Relaxed crystal structures

MnFe3GeTe2 (P63/mmc), relaxed in r2SCAN:
{"group": "P6_3/mmc", "cell": {"a": 4.138, "c": 17.316}, "sites": [["Mn", "2a", 0, 0, 0], ["Fe", "4e", 0, 0, 0.1827], ["Fe", "2c", "1/3", "2/3", 0.25], ["Ge", "2d", "1/3", "2/3", 0.75], ["Te", "4f", "1/3", "2/3", 0.0915]]}

MnFe3GeTe2Br2 (P3m1), relaxed in r2SCAN:
{"group": "P3m1", "cell": {"a": 4.02, "c": 15.305}, "sites": [["Mn", "1b", "1/3", "2/3", 0], ["Br", "1a", 0, 0, 0.0943], ["Br", "1c", "2/3", "1/3", 0.9055], ["Te", "1b", "1/3", "2/3", 0.3294], ["Te", "1b", "1/3", "2/3", 0.6718], ["Fe", "1b", "1/3", "2/3", 0.5006], ["Ge", "1c", "2/3", "1/3", 0.5006], ["Fe", "1a", 0, 0, 0.4212], ["Fe", "1a", 0, 0, 0.5802]]}

MnFe3PTe2Cl2 (Pc), relaxed in r2SCAN:
{"group": "Pc", "cell": {"a": 15.117, "b": 3.999, "c": 6.432, "beta": 90.79}, "sites": [["Mn", "2a", 0, 0.2483, 0], ["Fe", "2a", 0.4136, 0.3112, 0.3466], ["Fe", "2a", 0.5, 0.1961, 0.0231], ["Fe", "2a", 0.5863, 0.311, 0.3522], ["P", "2a", 0.4999, 0.2937, 0.6711], ["Te", "2a", 0.3213, 0.1919, 0.9944], ["Te", "2a", 0.6785, 0.1922, 0.0059], ["Cl", "2a", 0.0868, 0.251, 0.3345], ["Cl", "2a", 0.9131, 0.2513, 0.6655]]}

MnFe3SiTe2Cl2 (P3m1), relaxed in r2SCAN:
{"group": "P3m1", "cell": {"a": 3.92, "c": 14.872}, "sites": [["Mn", "1a", 0, 0, 0], ["Fe", "1a", 0, 0, 0.4995], ["Fe", "1b", "1/3", "2/3", 0.4182], ["Fe", "1b", "1/3", "2/3", 0.5807], ["Si", "1c", "2/3", "1/3", 0.4995], ["Te", "1a", 0, 0, 0.3223], ["Te", "1a", 0, 0, 0.6766], ["Cl", "1b", "1/3", "2/3", 0.9137], ["Cl", "1c", "2/3", "1/3", 0.0863]]}

MnFe3BTe2Cl2 (P3m1), relaxed in r2SCAN:
{"group": "P3m1", "cell": {"a": 3.717, "c": 15.39}, "sites": [["Mn", "1b", "1/3", "2/3", 0], ["Cl", "1a", 0, 0, 0.0892], ["Cl", "1c", "2/3", "1/3", 0.9107], ["Te", "1b", "1/3", "2/3", 0.3248], ["Te", "1b", "1/3", "2/3", 0.6741], ["Fe", "1b", "1/3", "2/3", 0.4995], ["B", "1c", "2/3", "1/3", 0.4994], ["Fe", "1a", 0, 0, 0.4236], ["Fe", "1a", 0, 0, 0.5754]]}

Mn3Fe3Si2P (P-62m), relaxed in r2SCAN:
{"group": "P-62m", "cell": {"a": 6.291, "c": 3.09}, "sites": [["Fe", "3f", 0.2571, 0, 0], ["Mn", "3g", 0.6058, 0, 0.5], ["Si", "2c", "1/3", "2/3", 0], ["P", "1b", 0, 0, 0.5]]}

Mn3Fe3As2P (P-62m), relaxed in r2SCAN:
{"group": "P-62m", "cell": {"a": 6.331, "c": 3.236}, "sites": [["Fe", "3f", 0.2501, 0, 0], ["Mn", "3g", 0.6111, 0, 0.5], ["As", "2c", "1/3", "2/3", 0], ["P", "1b", 0, 0, 0.5]]}

Mn3Fe3As2S (P-62m), relaxed in r2SCAN:
{"group": "P-62m", "cell": {"a": 6.32, "c": 3.632}, "sites": [["Fe", "3f", 0.2412, 0, 0], ["Mn", "3g", 0.607, 0, 0.5], ["As", "2c", "1/3", "2/3", 0], ["S", "1b", 0, 0, 0.5]]}

MnFe3SiSe2Cl2 (P3m1), relaxed in r2SCAN:
{"group": "P3m1", "cell": {"a": 3.87, "c": 14.065}, "sites": [["Mn", "1a", 0, 0, 0], ["Fe", "1a", 0, 0, 0.4974], ["Fe", "1b", "1/3", "2/3", 0.4087], ["Fe", "1b", "1/3", "2/3", 0.586], ["Si", "1c", "2/3", "1/3", 0.4974], ["Se", "1a", 0, 0, 0.3261], ["Se", "1a", 0, 0, 0.6687], ["Cl", "1b", "1/3", "2/3", 0.9072], ["Cl", "1c", "2/3", "1/3", 0.0928]]}
